Relaxed structures from a DFT study of interstitial Li at the coherent twin boundary on (111) in BN (F-43m)

They can include metastable forms and reference structures, such as a clean host or a free molecule. Learned potentials proposed many of the starting structures, and made any amorphous part.

A guest at one site (B192LiN192, charge +1), relaxed in r2SCAN:
385
Lattice="7.6573 -4.4209 0 0 8.8419 0 0 0 33.382" pbc="T T T"
N 3.828 -2.211 1.538
N 6.381 -2.211 1.538
N 0 0 1.538
N 2.552 0 1.538
N 5.104 0 1.538
N 1.276 2.21 1.538
N 3.828 2.21 1.538
N 6.381 2.21 1.538
N 0 4.42 1.538
N 2.552 4.42 1.538
N 5.104 4.421 1.538
N 1.276 6.631 1.538
B 1.276 -0.737 2.049
B 3.828 -0.737 2.049
B 0 1.473 2.049
B 2.552 1.473 2.049
B 1.276 3.683 2.049
B 6.381 3.684 2.049
B 5.104 -2.948 2.05
B 6.38 -0.737 2.05
B 5.105 1.473 2.05
B 3.828 3.684 2.05
B -0.001 5.894 2.05
B 2.552 5.894 2.05
N 5.104 -2.947 3.625
N 1.276 -0.737 3.624
N 3.827 -0.737 3.623
N 6.38 -0.737 3.625
N 0 1.473 3.624
N 2.552 1.473 3.624
N 5.105 1.474 3.625
N 1.276 3.683 3.623
N 3.829 3.684 3.625
N 6.381 3.684 3.623
N 0 5.894 3.625
N 2.552 5.894 3.625
B 6.38 -3.684 4.133
B 5.102 -1.473 4.134
B 7.656 -1.474 4.133
B 1.276 0.736 4.132
B 3.829 0.737 4.133
B 6.381 0.736 4.136
B 2.552 2.947 4.133
B 5.106 2.948 4.134
B 1.276 5.155 4.134
B 3.828 5.157 4.136
B -0.001 7.367 4.133
B 2.552 7.367 4.133
N 6.38 -3.683 5.711
N 5.1 -1.472 5.708
N 7.655 -1.474 5.711
N 1.276 0.736 5.712
N 3.829 0.738 5.711
N 6.381 0.736 5.713
N 2.553 2.947 5.711
N 5.108 2.949 5.708
N 1.276 5.153 5.708
N 3.828 5.157 5.713
N 0 7.367 5.711
N 2.551 7.367 5.711
B 6.371 -2.205 6.21
B 2.554 -0.001 6.214
B 5.105 0.001 6.225
B 7.655 -0.001 6.225
B 1.276 2.212 6.214
B 3.838 2.216 6.21
B 6.382 2.209 6.225
B 2.553 4.42 6.225
B 5.104 4.422 6.225
B 7.655 4.42 6.214
B 1.276 6.62 6.21
B 3.827 6.63 6.225
N 6.354 -2.196 7.786
N 2.558 -0.004 7.799
N 5.103 0.003 7.801
N 7.654 -0.004 7.801
N 1.276 2.217 7.799
N 3.855 2.225 7.786
N 6.385 2.209 7.801
N 2.555 4.417 7.801
N 5.106 4.424 7.801
N 7.651 4.417 7.799
N 1.276 6.6 7.786
N 3.824 6.63 7.801
B 7.573 -2.899 8.274
B 3.837 -0.742 8.329
B 6.373 -0.724 8.328
B 2.636 1.522 8.274
B 5.119 1.473 8.328
B 7.649 1.46 8.328
B 1.276 3.694 8.329
B 3.836 3.697 8.328
B 6.372 3.679 8.329
B 2.559 5.881 8.328
B 5.09 5.894 8.328
B 1.276 8.007 8.274
Li 1.276 0.736 9.109
N 7.626 -2.93 9.914
N 3.835 -0.741 9.908
N 6.378 -0.734 9.905
N 2.583 1.491 9.914
N 5.109 1.474 9.905
N 7.656 1.469 9.905
N 1.276 3.692 9.908
N 3.831 3.687 9.905
N 6.374 3.68 9.908
N 2.553 5.89 9.905
N 5.1 5.895 9.905
N 1.276 8.069 9.914
B 6.36 -2.199 10.445
B 5.11 0.002 10.439
B 7.652 0.003 10.439
B 3.849 2.222 10.445
B 6.38 2.204 10.439
B 2.557 4.424 10.439
B 5.099 4.423 10.439
B 1.276 6.608 10.445
B 3.828 6.625 10.439
B 2.594 -0.024 10.467
B 1.276 2.258 10.467
B 7.615 4.396 10.467
N 6.376 -2.208 11.994
N 2.556 -0.003 11.996
N 5.105 0.001 11.992
N 7.655 -0.001 11.992
N 1.276 2.214 11.996
N 3.833 2.213 11.994
N 6.381 2.209 11.992
N 2.553 4.42 11.992
N 5.104 4.422 11.992
N 7.653 4.418 11.996
N 1.276 6.626 11.994
N 3.827 6.63 11.992
B 5.102 -1.472 12.524
B 7.651 -1.469 12.526
B 1.276 0.736 12.522
B 3.835 0.739 12.526
B 6.381 0.736 12.523
B 5.107 2.948 12.524
B 7.656 2.94 12.526
B 2.558 2.952 12.526
B 1.276 5.154 12.524
B 3.828 5.157 12.523
B 6.374 5.16 12.526
B 2.553 7.361 12.526
N 6.38 -3.684 14.074
N 5.103 -1.473 14.075
N 7.656 -1.474 14.074
N 1.276 0.736 14.07
N 3.829 0.737 14.074
N 6.381 0.736 14.074
N 2.553 2.947 14.074
N 5.106 2.948 14.075
N 1.276 5.156 14.075
N 3.828 5.157 14.074
N 0 7.367 14.074
N 2.552 7.367 14.074
B 5.103 -2.947 14.604
B 7.656 -2.947 14.602
B 3.828 -0.737 14.604
B 6.38 -0.737 14.604
B 2.553 1.474 14.602
B 5.105 1.474 14.604
B 1.276 3.684 14.604
B 3.829 3.684 14.604
B 6.381 3.684 14.604
B 0 5.893 14.604
B 2.552 5.893 14.604
B 1.276 8.104 14.602
N 5.104 -2.948 16.155
N 1.276 -0.737 16.154
N 3.828 -0.737 16.155
N 6.38 -0.737 16.155
N 0 1.473 16.154
N 2.552 1.473 16.154
N 5.105 1.473 16.155
N 1.276 3.683 16.155
N 3.828 3.684 16.155
N 6.381 3.684 16.155
N 0 5.894 16.155
N 2.552 5.894 16.155
B 3.828 -2.211 16.682
B 6.381 -2.211 16.682
B 0 0 16.682
B 2.552 0 16.682
B 5.104 0 16.682
B 1.276 2.21 16.682
B 3.828 2.21 16.682
B 6.381 2.21 16.682
B 0 4.42 16.682
B 2.552 4.42 16.682
B 5.104 4.421 16.682
B 1.276 6.631 16.682
N 3.828 -2.211 18.236
N 6.381 -2.211 18.236
N 0 0 18.235
N 2.552 0 18.235
N 5.104 0 18.236
N 1.276 2.21 18.235
N 3.828 2.21 18.236
N 6.381 2.21 18.236
N 0 4.42 18.236
N 2.552 4.42 18.236
N 5.104 4.421 18.236
N 1.276 6.631 18.236
B 6.381 -3.685 18.761
B 2.552 -1.474 18.761
B 5.104 -1.474 18.761
B 1.276 0.736 18.761
B 3.828 0.736 18.761
B 6.381 0.736 18.761
B 0 2.947 18.761
B 2.552 2.947 18.761
B 5.104 2.947 18.761
B 1.276 5.157 18.761
B 3.828 5.157 18.761
B 0 7.368 18.761
N 6.381 -3.685 20.317
N 2.552 -1.474 20.317
N 5.104 -1.474 20.317
N 1.276 0.736 20.317
N 3.828 0.736 20.317
N 6.381 0.736 20.317
N 0 2.947 20.317
N 2.552 2.947 20.317
N 5.104 2.947 20.317
N 1.276 5.157 20.317
N 3.828 5.157 20.317
N 0 7.368 20.317
B 5.104 -2.948 20.841
B 1.276 -0.737 20.841
B 3.828 -0.737 20.841
B 6.381 -0.737 20.841
B 0 1.473 20.841
B 2.552 1.473 20.841
B 5.104 1.473 20.841
B 1.276 3.684 20.841
B 3.828 3.684 20.841
B 6.381 3.684 20.841
B 0 5.894 20.841
B 2.552 5.894 20.841
N 5.104 -2.948 22.399
N 1.276 -0.737 22.399
N 3.828 -0.737 22.399
N 6.381 -0.737 22.399
N 0 1.473 22.399
N 2.552 1.473 22.399
N 5.104 1.473 22.399
N 1.276 3.684 22.399
N 3.828 3.684 22.399
N 6.381 3.684 22.399
N 0 5.894 22.399
N 2.552 5.894 22.399
B 3.828 -2.211 22.921
B 6.381 -2.211 22.921
B 0 0 22.921
B 2.552 0 22.921
B 5.104 0 22.921
B 1.276 2.21 22.921
B 3.828 2.21 22.921
B 6.381 2.21 22.921
B 0 4.421 22.921
B 2.552 4.421 22.921
B 5.104 4.421 22.921
B 1.276 6.631 22.921
N 3.828 -2.211 24.481
N 6.381 -2.211 24.481
N 0 0 24.481
N 2.552 0 24.481
N 5.104 0 24.481
N 1.276 2.21 24.481
N 3.828 2.21 24.481
N 6.381 2.21 24.481
N 0 4.421 24.481
N 2.552 4.421 24.481
N 5.104 4.421 24.481
N 1.276 6.631 24.481
B 6.381 -3.685 25.006
B 2.552 -1.474 25.006
B 5.104 -1.474 25.006
B 1.276 0.736 25.006
B 3.828 0.736 25.006
B 6.381 0.736 25.006
B 0 2.947 25.006
B 2.552 2.947 25.006
B 5.104 2.947 25.006
B 1.276 5.157 25.006
B 3.828 5.157 25.006
B 0 7.368 25.006
N 6.381 -3.684 26.581
N 2.552 -1.474 26.581
N 5.104 -1.474 26.581
N 1.276 0.736 26.581
N 3.828 0.736 26.581
N 6.381 0.736 26.581
N 0 2.947 26.581
N 2.552 2.947 26.581
N 5.104 2.947 26.581
N 1.276 5.157 26.581
N 3.828 5.157 26.581
N 0 7.368 26.581
B 3.828 -2.211 27.102
B 6.381 -2.211 27.102
B 0 0 27.102
B 2.552 0 27.102
B 5.104 0 27.102
B 1.276 2.21 27.102
B 3.828 2.21 27.102
B 6.381 2.21 27.102
B 0 4.421 27.102
B 2.552 4.421 27.102
B 5.104 4.421 27.102
B 1.276 6.631 27.102
N 3.828 -2.211 28.666
N 6.381 -2.211 28.666
N 0 0 28.666
N 2.552 0 28.666
N 5.104 0 28.666
N 1.276 2.21 28.666
N 3.828 2.21 28.666
N 6.381 2.21 28.666
N 0 4.421 28.666
N 2.552 4.421 28.666
N 5.104 4.421 28.666
N 1.276 6.631 28.666
B 5.104 -2.948 29.183
B 1.276 -0.737 29.183
B 3.828 -0.737 29.183
B 6.381 -0.737 29.183
B 0 1.473 29.183
B 2.552 1.473 29.183
B 5.104 1.473 29.183
B 1.276 3.684 29.183
B 3.828 3.684 29.183
B 6.381 3.684 29.183
B 0 5.894 29.183
B 2.552 5.894 29.183
N 1.276 -0.737 30.75
N 0 1.473 30.75
N 2.552 1.473 30.75
N 5.104 -2.948 30.75
N 3.828 -0.737 30.75
N 6.381 -0.737 30.75
N 5.104 1.473 30.75
N 1.276 3.684 30.75
N 3.828 3.684 30.75
N 6.381 3.684 30.75
N 0 5.894 30.75
N 2.552 5.894 30.75
B 6.381 -3.684 31.265
B 2.552 -1.474 31.265
B 5.104 -1.474 31.265
B 1.276 0.736 31.265
B 3.828 0.736 31.265
B 6.381 0.736 31.265
B 0 2.947 31.265
B 2.552 2.947 31.265
B 5.104 2.947 31.265
B 1.276 5.157 31.265
B 3.828 5.157 31.265
B 0 7.368 31.265
N 6.381 -3.684 32.835
N 2.552 -1.474 32.835
N 5.104 -1.474 32.835
N 1.276 0.736 32.834
N 3.828 0.736 32.835
N 6.381 0.736 32.835
N 0 2.947 32.835
N 2.552 2.947 32.835
N 5.104 2.947 32.835
N 1.276 5.157 32.835
N 3.828 5.157 32.835
N 0 7.368 32.835
B 3.828 -2.211 33.348
B 6.381 -2.211 33.348
B 0 0 33.348
B 2.552 0 33.348
B 5.104 0 33.348
B 1.276 2.21 33.348
B 3.828 2.21 33.348
B 6.381 2.21 33.348
B 0 4.421 33.348
B 2.552 4.421 33.348
B 5.104 4.421 33.348
B 1.276 6.631 33.348

A guest at one site (B192LiN192, charge +1), relaxed in r2SCAN:
385
Lattice="7.6573 -4.4209 0 0 8.8419 0 0 0 33.382" pbc="T T T"
N 6.38 -2.211 1.536
N 2.552 -0.001 1.537
N 5.104 -0.001 1.536
N 1.275 2.21 1.537
N 3.828 2.21 1.536
N 6.38 2.21 1.536
N -0.001 4.42 1.536
N 2.552 4.42 1.536
N 5.104 4.42 1.536
N 1.275 6.631 1.536
N 3.828 6.631 1.536
N -0.001 8.841 1.537
B 3.828 -0.737 2.05
B 6.38 -0.737 2.05
B -0.001 1.473 2.05
B 2.552 1.473 2.05
B 5.104 1.473 2.05
B 1.275 3.684 2.05
B 3.828 3.683 2.05
B 6.38 3.684 2.05
B -0.001 5.894 2.05
B 2.552 5.894 2.05
B 5.104 5.894 2.05
B 1.275 8.105 2.05
N 3.828 -0.737 3.621
N 6.38 -0.737 3.621
N -0.001 1.473 3.622
N 2.552 1.473 3.622
N 5.104 1.473 3.621
N 1.275 3.684 3.621
N 3.828 3.683 3.621
N 6.38 3.684 3.621
N -0.001 5.894 3.621
N 2.552 5.894 3.621
N 5.104 5.894 3.621
N 1.275 8.105 3.622
B 5.104 -1.474 4.133
B 7.656 -1.474 4.133
B 1.275 0.736 4.133
B 3.828 0.736 4.133
B 6.38 0.736 4.132
B 2.552 2.947 4.133
B 5.104 2.947 4.133
B 7.656 2.947 4.133
B 1.275 5.157 4.133
B 3.828 5.157 4.132
B 6.38 5.157 4.133
B 2.552 7.368 4.133
N 5.104 -1.474 5.706
N 7.656 -1.474 5.707
N 1.275 0.736 5.709
N 3.828 0.736 5.707
N 6.38 0.736 5.705
N 2.552 2.947 5.707
N 5.104 2.947 5.706
N 7.656 2.946 5.707
N 1.275 5.157 5.706
N 3.828 5.157 5.705
N 6.38 5.157 5.707
N 2.552 7.367 5.707
B 6.379 -2.211 6.217
B 2.553 -0.001 6.216
B 5.106 -0.001 6.216
B 7.656 0.001 6.216
B 1.275 2.211 6.216
B 3.829 2.21 6.217
B 6.38 2.208 6.216
B 2.553 4.422 6.216
B 5.103 4.42 6.216
B 7.655 4.42 6.216
B 1.275 6.63 6.217
B 3.829 6.629 6.216
N 6.38 -2.211 7.793
N 2.554 -0.002 7.795
N 5.107 -0.001 7.791
N 7.656 0.002 7.791
N 1.275 2.213 7.795
N 3.829 2.21 7.793
N 6.378 2.208 7.791
N 2.552 4.423 7.791
N 5.101 4.42 7.791
N 7.654 4.419 7.795
N 1.275 6.63 7.793
N 3.83 6.629 7.791
B 7.652 -2.945 8.3
B 3.839 -0.744 8.295
B 6.382 -0.737 8.312
B 2.556 1.476 8.3
B 5.104 1.471 8.312
B 7.655 1.474 8.312
B 1.275 3.697 8.295
B 3.826 3.684 8.312
B 6.369 3.677 8.295
B 2.553 5.895 8.312
B 5.105 5.892 8.312
B 1.275 8.099 8.3
N 7.642 -2.94 9.889
N 3.863 -0.758 9.888
N 6.385 -0.735 9.901
N 2.566 1.481 9.889
N 5.103 1.468 9.901
N 7.652 1.476 9.901
N 1.275 3.724 9.888
N 3.823 3.686 9.901
N 6.345 3.663 9.888
N 2.556 5.897 9.901
N 5.105 5.888 9.901
N 1.275 8.088 9.889
B 6.369 -2.205 10.428
B 2.659 -0.062 10.382
B 5.123 0 10.428
B 7.646 0.016 10.428
B 3.839 2.216 10.428
B 6.371 2.193 10.428
B 1.275 2.334 10.382
B 2.562 4.437 10.428
B 5.085 4.421 10.428
B 7.549 4.358 10.382
B 1.275 6.618 10.428
B 3.837 6.614 10.428
Li 1.275 0.736 10.951
N 6.38 -2.211 11.991
N 2.567 -0.01 12.002
N 5.107 -0.001 11.991
N 7.655 0.002 11.991
N 1.275 2.228 12.002
N 3.829 2.21 11.991
N 6.378 2.207 11.991
N 2.553 4.423 11.991
N 5.101 4.42 11.991
N 7.641 4.411 12.002
N 1.275 6.63 11.991
N 3.83 6.628 11.991
B 5.103 -1.474 12.521
B 7.646 -1.464 12.526
B 3.842 0.74 12.526
B 6.38 0.736 12.522
B 5.105 2.947 12.521
B 7.653 2.932 12.526
B 2.562 2.957 12.526
B 1.275 5.156 12.521
B 3.828 5.157 12.522
B 6.366 5.161 12.526
B 2.555 7.353 12.526
B 1.275 0.736 12.647
N 6.378 -3.683 14.079
N 5.103 -1.474 14.076
N 7.654 -1.473 14.079
N 1.275 0.736 14.118
N 3.83 0.738 14.079
N 6.38 0.736 14.077
N 2.554 2.948 14.079
N 5.105 2.947 14.076
N 1.275 5.156 14.076
N 3.828 5.157 14.077
N 0 7.365 14.079
N 2.551 7.365 14.079
B 7.642 -2.94 14.623
B 3.829 -0.738 14.608
B 6.377 -0.735 14.608
B 2.566 1.481 14.623
B 5.107 1.475 14.608
B 7.656 1.469 14.608
B 1.275 3.685 14.608
B 3.831 3.686 14.608
B 6.379 3.683 14.608
B 2.552 5.89 14.608
B 5.101 5.896 14.608
B 1.275 8.088 14.623
N 5.103 -2.947 16.16
N 7.653 -2.946 16.165
N 3.828 -0.737 16.16
N 6.379 -0.737 16.16
N 2.555 1.475 16.165
N 5.105 1.474 16.16
N 1.275 3.683 16.16
N 3.829 3.684 16.16
N 6.381 3.684 16.16
N -0.001 5.893 16.16
N 2.552 5.893 16.16
N 1.275 8.101 16.165
B 6.377 -2.209 16.692
B 2.554 -0.002 16.691
B 5.104 0 16.689
B 7.656 -0.001 16.689
B 1.275 2.212 16.691
B 3.831 2.212 16.692
B 6.381 2.209 16.689
B 2.552 4.42 16.689
B 5.104 4.421 16.689
B 7.655 4.419 16.691
B 1.275 6.627 16.692
B 3.827 6.63 16.689
N 6.379 -2.21 18.242
N 2.552 -0.001 18.242
N 5.104 0 18.241
N 7.656 -0.001 18.241
N 1.275 2.21 18.242
N 3.829 2.211 18.242
N 6.381 2.21 18.241
N 2.552 4.42 18.241
N 5.104 4.421 18.241
N 7.656 4.42 18.242
N 1.275 6.63 18.242
N 3.828 6.631 18.241
B 5.103 -1.474 18.769
B 7.656 -1.474 18.769
B 1.275 0.736 18.769
B 3.828 0.736 18.769
B 6.38 0.736 18.768
B 2.552 2.947 18.769
B 5.105 2.947 18.769
B 7.656 2.946 18.769
B 1.275 5.156 18.769
B 3.828 5.157 18.768
B 6.38 5.157 18.769
B 2.552 7.367 18.769
N 5.104 -1.474 20.322
N 7.656 -1.474 20.322
N 1.275 0.736 20.322
N 3.828 0.736 20.322
N 6.38 0.736 20.322
N 2.552 2.947 20.322
N 5.104 2.947 20.322
N 1.275 5.157 20.322
N 3.828 5.157 20.322
N 6.38 5.157 20.322
N -0.001 7.368 20.322
N 2.552 7.368 20.322
B 7.656 -2.948 20.848
B 3.828 -0.737 20.848
B 6.38 -0.737 20.848
B 2.552 1.473 20.848
B 5.104 1.473 20.848
B 1.275 3.683 20.848
B 3.828 3.684 20.848
B 6.38 3.684 20.848
B -0.001 5.894 20.848
B 2.552 5.894 20.848
B 5.104 5.894 20.848
B 1.275 8.104 20.848
N 3.828 -0.737 22.403
N 6.38 -0.737 22.403
N -0.001 1.473 22.403
N 2.552 1.473 22.403
N 5.104 1.473 22.403
N 1.275 3.683 22.403
N 3.828 3.684 22.403
N 6.38 3.684 22.403
N -0.001 5.894 22.403
N 2.552 5.894 22.403
N 5.104 5.894 22.403
N 1.275 8.104 22.403
B 6.38 -2.211 22.927
B 2.552 -0.001 22.927
B 5.104 -0.001 22.927
B 1.275 2.21 22.927
B 3.828 2.21 22.927
B 6.38 2.21 22.927
B -0.001 4.42 22.927
B 2.552 4.42 22.927
B 5.104 4.42 22.927
B 1.275 6.631 22.927
B 3.828 6.631 22.927
B -0.001 8.841 22.927
N 6.38 -2.211 24.484
N 2.552 -0.001 24.484
N 5.104 -0.001 24.484
N 1.275 2.21 24.484
N 3.828 2.21 24.484
N 6.38 2.21 24.484
N -0.001 4.42 24.484
N 2.552 4.42 24.484
N 5.104 4.42 24.484
N 1.275 6.631 24.484
N 3.828 6.631 24.484
N -0.001 8.841 24.484
B 5.104 -1.474 25.011
B 1.275 0.736 25.011
B 3.828 0.736 25.011
B 6.38 0.736 25.011
B -0.001 2.947 25.011
B 2.552 2.947 25.011
B 5.104 2.947 25.011
B 1.275 5.157 25.011
B 3.828 5.157 25.011
B 6.38 5.157 25.011
B -0.001 7.368 25.011
B 2.552 7.368 25.011
N 5.104 -1.474 26.583
N 1.275 0.736 26.583
N 3.828 0.736 26.583
N 6.38 0.736 26.583
N -0.001 2.947 26.583
N 2.552 2.947 26.583
N 5.104 2.947 26.583
N 1.275 5.157 26.583
N 3.828 5.157 26.583
N 6.38 5.157 26.583
N -0.001 7.368 26.583
N 2.552 7.368 26.583
B 6.38 -2.211 27.106
B 2.552 -0.001 27.106
B 5.104 -0.001 27.106
B 1.275 2.21 27.106
B 3.828 2.21 27.106
B 6.38 2.21 27.106
B -0.001 4.42 27.106
B 2.552 4.42 27.106
B 5.104 4.42 27.106
B 1.275 6.631 27.106
B 3.828 6.631 27.106
B -0.001 8.841 27.106
N 6.38 -2.211 28.667
N 2.552 -0.001 28.667
N 5.104 -0.001 28.667
N 1.275 2.21 28.667
N 3.828 2.21 28.667
N 6.38 2.21 28.667
N -0.001 4.42 28.667
N 2.552 4.42 28.667
N 5.104 4.42 28.667
N 1.275 6.631 28.667
N 3.828 6.631 28.667
N -0.001 8.841 28.667
B 3.828 -0.737 29.186
B 6.38 -0.737 29.186
B -0.001 1.473 29.186
B 2.552 1.473 29.186
B 5.104 1.473 29.186
B 1.275 3.684 29.186
B 3.828 3.684 29.186
B 6.38 3.684 29.186
B -0.001 5.894 29.186
B 2.552 5.894 29.186
B 5.104 5.894 29.186
B 1.275 8.104 29.186
N 3.828 -0.737 30.751
N 6.38 -0.737 30.751
N -0.001 1.473 30.751
N 2.552 1.473 30.751
N 5.104 1.473 30.751
N 1.275 3.684 30.751
N 3.828 3.684 30.751
N 6.38 3.684 30.751
N -0.001 5.894 30.751
N 2.552 5.894 30.751
N 5.104 5.894 30.751
N 1.275 8.104 30.751
B 5.104 -1.474 31.267
B 1.275 0.736 31.267
B 3.828 0.736 31.267
B 6.38 0.736 31.267
B -0.001 2.947 31.267
B 2.552 2.947 31.267
B 5.104 2.947 31.267
B 1.275 5.157 31.267
B 3.828 5.157 31.267
B 6.38 5.157 31.267
B -0.001 7.368 31.267
B 2.552 7.368 31.267
N 5.104 -1.474 32.834
N 1.275 0.736 32.834
N 3.828 0.736 32.834
N 6.38 0.736 32.834
N -0.001 2.947 32.834
N 2.552 2.947 32.834
N 5.104 2.947 32.834
N 1.275 5.157 32.834
N 3.828 5.157 32.834
N 6.38 5.157 32.834
N -0.001 7.368 32.834
N 2.552 7.368 32.834
B 6.38 -2.211 33.349
B 2.552 -0.001 33.349
B 5.104 -0.001 33.349
B 1.275 2.21 33.349
B 3.828 2.21 33.349
B 6.38 2.21 33.349
B -0.001 4.42 33.349
B 2.552 4.42 33.349
B 5.104 4.42 33.349
B 1.275 6.631 33.349
B 3.828 6.631 33.349
B -0.001 8.841 33.349
